Relaxed structures: In0.3125Ga0.6875As0.9375P0.0625/GaAs on In0.125Al0.875As(001)

Each layer is strained to the substrate's lattice, and an alloy is one quasirandom cell.

Bulk In0.3125Ga0.6875As0.9375P0.0625, strained in its (001) plane (15 As, 11 Ga, 5 In and 1 P atoms), relaxed in r2SCAN+rVV10:
32
Lattice="8.0865 0 0 0 8.0865 0 0 0 11.6644" pbc="T T T"
In 4.054 0.044 0.73
In 8.074 0.026 0.741
In 4.053 4.007 0.729
Ga 8.082 4.005 0.74
As 1.936 3.941 2.216
As 2.027 0.097 2.311
As 6.147 4.051 2.29
As 6.057 8.072 2.385
Ga 2.008 2.042 3.721
Ga 6.077 2.038 3.724
In 2.052 6.04 3.752
Ga 6.038 6.044 3.777
As 0.013 2.026 5.13
As 4.029 2.041 5.112
P 4.133 6.053 5.214
As 8.002 6.063 5.231
Ga 4.046 4.062 6.525
Ga 4.045 8.075 6.525
Ga 0.002 0.031 6.559
Ga 0.003 4.016 6.561
As 6.071 0.093 7.92
As 6.06 3.954 7.899
As 2.027 4.053 7.956
As 2.013 8.077 7.977
Ga 2.01 2.037 9.379
Ga 6.075 2.039 9.375
Ga 1.998 6.049 9.405
In 6.088 6.053 9.409
As 4.056 2.025 10.727
As 8.069 2.106 10.82
As 3.946 6.07 10.847
As 0.093 5.968 10.944

A superlattice of the two layers (46 As, 39 Ga, 9 In and 2 P atoms), relaxed in r2SCAN:
96
Lattice="8.0865 0 0 0 8.0865 0 0 0 34.2617" pbc="T T T"
In 4.078 0.018 0.764
In 8.048 0 0.791
In 4.071 4.029 0.77
Ga 8.048 4.038 0.792
As 1.933 3.968 2.229
As 2.031 0.079 2.319
As 6.139 4.057 2.355
As 6.051 8.07 2.446
Ga 2.008 2.043 3.714
Ga 6.074 2.038 3.768
In 2.053 6.044 3.788
Ga 6.034 6.047 3.83
As 0.024 2.026 5.146
As 4.017 2.041 5.13
P 4.127 6.054 5.25
As 8.006 6.065 5.263
Ga 4.041 4.059 6.546
Ga 4.041 8.078 6.546
Ga 0.006 0.035 6.578
Ga 0.007 4.013 6.579
As 6.071 0.095 7.931
As 6.061 3.953 7.911
As 2.028 4.052 7.974
As 2.014 8.079 7.994
Ga 2.012 2.037 9.387
Ga 6.075 2.038 9.382
Ga 2 6.049 9.413
In 6.087 6.054 9.419
As 4.056 2.023 10.73
As 8.072 2.103 10.818
As 0.098 5.968 10.947
As 3.944 6.07 10.855
In 4.05 0.048 12.397
In 8.083 0.028 12.401
Ga 0.001 3.999 12.393
In 4.05 4.002 12.391
As 1.933 3.927 13.878
As 6.154 4.046 13.93
As 2.027 0.108 13.982
As 6.062 8.072 14.032
Ga 2.003 2.045 15.408
Ga 6.083 2.039 15.36
In 2.052 6.034 15.391
Ga 6.047 6.038 15.407
As 4.057 2.047 16.76
As 8.074 2.027 16.802
P 4.144 6.041 16.826
As 8.001 6.058 16.864
Ga 4.073 8.055 18.123
Ga 8.068 0.011 18.204
Ga 8.068 4.031 18.217
Ga 4.074 4.074 18.165
As 2.045 8.078 19.536
As 6.05 0.01 19.585
As 6.057 4.033 19.605
As 2.039 4.051 19.553
Ga 2.039 2.018 20.937
Ga 6.052 2.018 20.987
Ga 2.027 6.068 20.953
Ga 6.063 6.068 20.969
As 0.013 2.019 22.341
As 4.034 2.021 22.366
As 0.006 6.068 22.351
As 4.041 6.066 22.357
Ga 0.005 0.002 23.742
Ga 0.005 4.041 23.743
Ga 4.04 4.045 23.749
Ga 4.04 8.085 23.749
As 2.022 0.001 25.138
As 6.066 0.002 25.132
As 2.024 4.044 25.143
As 6.064 4.042 25.137
Ga 2.025 2.018 26.531
Ga 6.061 2.018 26.531
Ga 2.024 6.069 26.527
Ga 6.061 6.069 26.527
As 0 2.019 27.912
As 4.041 2.011 27.933
As 0.002 6.068 27.907
As 4.04 6.076 27.928
Ga 0.002 4.046 29.29
Ga 4.037 4.045 29.304
Ga 0.001 8.084 29.301
Ga 4.038 8.085 29.352
As 1.99 0 30.735
As 2.011 4.044 30.693
As 6.07 4.051 30.671
As 6.091 8.08 30.715
Ga 1.986 2.042 32.113
Ga 6.088 2.043 32.067
Ga 1.993 6.045 32.113
Ga 6.083 6.045 32.096
As 4.061 2.026 33.405
As 4.046 6.064 33.437
As 8.053 2.112 33.531
As 8.072 5.97 33.542
